Relaxed structures: P63/mmc Ti2GaN(10-10) on P4/mcc NbTe4(110)

3 cells of Ti2GaN(10-10) on 2 of NbTe4(110), with [1-210] along [1-10]; the film is strained by +4.1% and +3.2% in the plane and −1.5% along its normal. The learned potential PET-MAD placed the film on the substrate, for up to three pairs of terminations. DFT then relaxed up to 6 Å on each side of the interface, with the rest of the substrate held and the rest of the film rigid, and the same atoms of each slab alone.

The interface (30 Ga, 30 N, 12 Nb, 48 Te and 60 Ti atoms), relaxed in r2SCAN+rVV10:
180
Lattice="0 9.2626 0 -13.789 0 0 0 0 40.96" pbc="T T F"
Te -10.34 0.589 6.643
Te -3.445 0.589 6.643
Te -6.894 8.68 6.65
Te 0.001 8.68 6.65
Te -13.785 1.968 7.629
Te -6.89 1.968 7.629
Te -10.343 7.304 7.631
Te -3.449 7.304 7.631
Nb -12.062 0.001 8.878
Nb -8.613 0.002 8.877
Nb -5.168 0.001 8.878
Nb -1.718 0.002 8.877
Te -10.341 2.227 9.558
Te -3.446 2.227 9.558
Te -13.788 7.031 9.563
Te -6.893 7.031 9.563
Te -6.896 0.85 11.05
Te -0.001 0.85 11.05
Te -6.896 3.738 11.128
Te -0.001 3.738 11.128
Te -10.344 5.525 11.128
Te -3.45 5.525 11.128
Te -10.341 8.408 11.054
Te -3.446 8.408 11.054
Te -10.342 2.468 12.472
Te -3.447 2.468 12.472
Te -6.895 6.794 12.472
Te 0 6.794 12.472
Nb -12.065 4.631 13.321
Nb -8.618 4.631 13.321
Nb -5.171 4.631 13.321
Nb -1.724 4.631 13.321
Te -6.895 2.468 14.17
Te 0 2.468 14.17
Te -10.342 6.794 14.17
Te -3.447 6.794 14.17
Te -3.449 3.704 15.455
Te -10.341 3.783 15.48
Te -6.897 5.535 15.46
Te -0.007 5.488 15.507
Te -3.457 0.746 15.671
Te -6.96 8.487 15.657
Te -10.326 0.881 15.773
Te -0.02 8.396 16.201
Te -10.244 7.1 17.047
Te -0.075 2.127 17.057
Te -3.563 6.984 17.116
Te -6.923 2.091 17.268
Nb -5.144 9.229 17.764
Nb -8.592 9.239 17.92
Nb -11.78 0.03 17.981
Nb -2.162 9.249 18.04
Te -6.884 7.149 18.905
Te -3.718 2.182 19.078
Te -10.258 1.906 19.362
Te -1.232 6.7 19.549
Te -0.166 1.039 19.83
Te -11.352 7.136 19.829
Te -3.944 9.021 20.355
Te -7.561 9.172 20.634
Ga -12.738 4.181 21.354
Ti -1.363 8.727 21.838
Ti -10.218 8.851 21.787
Ti -1.126 2.605 22.012
Ti -10.482 2.66 22.007
Ti -10.523 5.744 22.043
Ti -1.202 5.703 22.008
Ga -12.778 7.473 22.187
Ga -12.631 0.804 22.299
N -2.363 1.105 22.714
N -9.245 1.17 22.741
N -2.359 4.142 22.695
N -9.31 4.192 22.699
N -9.279 7.227 22.726
N -2.443 7.196 22.751
Ti -3.466 2.61 23.54
Ti -8.168 8.809 23.503
Ti -3.487 8.797 23.509
Ti -8.169 2.657 23.573
Ti -8.194 5.719 23.562
Ti -3.496 5.684 23.571
Ga -12.716 2.814 23.79
Ga -12.737 5.559 23.803
Ga -5.827 1.115 24.343
Ga -5.833 4.168 24.302
Ga -5.835 7.229 24.332
Ti -10.485 1.083 24.445
Ti -1.139 1.068 24.425
Ti -10.508 7.262 24.436
Ti -10.467 4.177 24.502
Ti -1.201 4.156 24.486
Ti -1.188 7.242 24.455
Ga -12.733 8.777 24.581
N -9.262 2.625 25.276
N -2.401 2.607 25.265
N -9.266 5.726 25.276
N -2.412 5.707 25.279
N -9.247 8.806 25.257
N -2.418 8.794 25.256
Ti -8.105 1.075 26.117
Ti -3.55 1.066 26.11
Ti -8.082 4.174 26.125
Ti -3.584 4.157 26.119
Ti -8.112 7.269 26.113
Ti -3.567 7.258 26.118
Ga -12.731 4.159 26.252
Ga -12.727 1.278 26.365
Ga -12.73 7.039 26.364
Ga -5.832 2.618 26.889
Ga -5.835 5.714 26.894
Ti -10.493 8.797 26.942
Ga -5.834 8.801 26.889
Ti -1.174 8.796 26.941
Ti -10.436 2.63 26.977
Ti -1.232 2.633 26.972
Ti -10.437 5.696 26.977
Ti -1.238 5.698 26.978
N -9.281 1.076 27.816
N -2.388 1.08 27.816
N -9.281 4.164 27.816
N -2.388 4.167 27.816
N -9.281 7.252 27.816
N -2.388 7.255 27.816
Ga -12.729 2.624 28.663
Ti -8.111 2.635 28.664
Ti -3.558 2.606 28.665
Ga -12.729 5.711 28.663
Ti -8.111 5.723 28.664
Ti -3.558 5.693 28.665
Ga -12.729 8.799 28.663
Ti -8.111 8.81 28.664
Ti -3.558 8.781 28.665
Ti -10.455 1.075 29.51
Ga -5.833 1.079 29.484
Ti -1.214 1.077 29.512
Ti -10.455 4.163 29.51
Ga -5.833 4.166 29.484
Ti -1.214 4.165 29.512
Ti -10.455 7.25 29.51
Ga -5.833 7.254 29.484
Ti -1.214 7.252 29.512
N -9.3 2.623 30.348
N -2.369 2.62 30.349
N -9.3 5.71 30.348
N -2.369 5.708 30.349
N -9.3 8.798 30.348
N -2.369 8.795 30.349
Ti -8.079 1.079 31.143
Ti -3.588 1.074 31.145
Ti -8.079 4.166 31.143
Ti -3.588 4.161 31.145
Ti -3.588 7.249 31.145
Ti -8.079 7.254 31.143
Ga -12.729 1.092 31.411
Ga -12.729 4.179 31.411
Ga -12.729 7.267 31.411
Ga -5.83 2.612 31.89
Ga -5.83 5.7 31.89
Ga -5.83 8.787 31.89
Ti -10.34 2.623 32.092
Ti -1.326 2.621 32.096
Ti -10.34 5.711 32.092
Ti -1.326 5.708 32.096
Ti -10.34 8.799 32.092
Ti -1.326 8.796 32.096
N -9.213 1.081 32.962
N -2.451 1.08 32.962
N -9.213 4.168 32.962
N -2.451 4.167 32.962
N -9.213 7.256 32.962
N -2.451 7.255 32.962
Ti -7.991 2.622 33.525
Ti -3.674 2.625 33.526
Ti -7.991 5.709 33.525
Ti -3.674 5.713 33.526
Ti -7.991 8.797 33.525
Ti -3.674 8.8 33.526
Ga -5.838 1.078 34.332
Ga -5.838 4.166 34.332
Ga -5.838 7.253 34.332

The strained slab of P63/mmc Ti2GaN(10-10) alone (30 Ga, 30 N and 60 Ti atoms), relaxed in r2SCAN+rVV10:
120
Lattice="0 9.2626 0 -13.789 0 0 0 0 26.88" pbc="T T F"
Ga -12.735 1.09 6.946
Ga -12.735 4.178 6.946
Ga -12.735 7.265 6.946
Ti -10.552 2.634 7.689
Ti -1.129 2.634 7.69
Ti -10.552 5.721 7.689
Ti -1.129 5.721 7.69
Ti -10.552 8.809 7.689
Ti -1.129 8.809 7.689
N -9.312 1.09 8.281
N -2.368 1.09 8.281
N -9.312 4.177 8.281
N -2.368 4.177 8.281
N -9.312 7.265 8.281
N -2.368 7.265 8.281
Ti -8.229 2.634 9.175
Ti -3.451 2.634 9.175
Ti -8.229 5.721 9.175
Ti -3.451 5.721 9.175
Ti -8.229 8.809 9.175
Ti -3.451 8.809 9.175
Ga -12.735 2.633 9.375
Ga -12.735 5.721 9.375
Ga -12.735 8.809 9.375
Ga -5.84 1.09 9.946
Ga -5.84 4.178 9.946
Ga -5.84 7.265 9.946
Ti -10.504 1.089 10.092
Ti -1.177 1.09 10.092
Ti -10.504 4.177 10.092
Ti -1.177 4.178 10.092
Ti -10.504 7.264 10.092
Ti -1.177 7.265 10.092
N -9.28 2.634 10.905
N -2.401 2.633 10.905
N -9.28 5.721 10.905
N -2.401 5.721 10.905
N -9.28 8.809 10.905
N -2.401 8.808 10.905
Ti -8.112 1.091 11.742
Ti -3.568 1.088 11.743
Ti -8.112 4.178 11.742
Ti -3.568 4.176 11.743
Ti -8.112 7.266 11.742
Ti -3.568 7.263 11.743
Ga -12.735 1.09 11.806
Ga -12.735 4.178 11.806
Ga -12.735 7.266 11.806
Ga -5.84 2.633 12.511
Ga -5.84 5.72 12.511
Ga -5.84 8.808 12.511
Ti -10.455 2.631 12.597
Ti -1.225 2.636 12.598
Ti -10.455 5.718 12.597
Ti -1.225 5.724 12.598
Ti -10.455 8.806 12.597
Ti -1.225 8.811 12.598
N -9.287 1.088 13.442
N -2.394 1.091 13.443
N -9.287 4.175 13.442
N -2.394 4.179 13.443
N -9.287 7.263 13.442
N -2.394 7.266 13.443
Ga -12.735 2.635 14.29
Ti -8.117 2.647 14.29
Ti -3.564 2.617 14.292
Ga -12.735 5.723 14.29
Ti -8.117 5.734 14.29
Ti -3.564 5.705 14.292
Ga -12.735 8.81 14.29
Ti -8.117 8.822 14.29
Ti -3.564 8.792 14.292
Ti -10.461 1.087 15.136
Ga -5.839 1.09 15.111
Ti -1.22 1.089 15.138
Ti -10.461 4.174 15.136
Ga -5.839 4.178 15.111
Ti -1.22 4.176 15.138
Ti -10.461 7.262 15.136
Ga -5.839 7.265 15.111
Ti -1.22 7.264 15.138
N -9.306 2.634 15.974
N -2.375 2.632 15.975
N -9.306 5.721 15.974
N -2.375 5.719 15.975
N -9.306 8.809 15.974
N -2.375 8.807 15.975
Ti -8.085 1.09 16.769
Ti -3.594 1.085 16.771
Ti -8.085 4.178 16.769
Ti -3.594 4.173 16.771
Ti -8.085 7.265 16.769
Ti -3.594 7.26 16.771
Ga -12.734 1.103 17.037
Ga -12.734 4.191 17.037
Ga -12.734 7.278 17.037
Ga -5.836 2.624 17.517
Ga -5.836 5.711 17.517
Ga -5.836 8.799 17.517
Ti -10.346 2.635 17.718
Ti -1.332 2.632 17.722
Ti -10.346 5.723 17.718
Ti -1.332 5.72 17.722
Ti -10.346 8.81 17.718
Ti -1.332 8.807 17.722
N -9.219 1.092 18.588
N -2.457 1.091 18.588
N -9.219 4.18 18.588
N -2.457 4.179 18.588
N -9.219 7.267 18.588
N -2.457 7.266 18.588
Ti -7.997 2.633 19.151
Ti -3.68 2.636 19.152
Ti -7.997 5.721 19.151
Ti -3.68 5.724 19.152
Ti -7.997 8.808 19.151
Ti -3.68 8.812 19.152
Ga -5.844 1.09 19.959
Ga -5.844 4.177 19.959
Ga -5.844 7.265 19.959
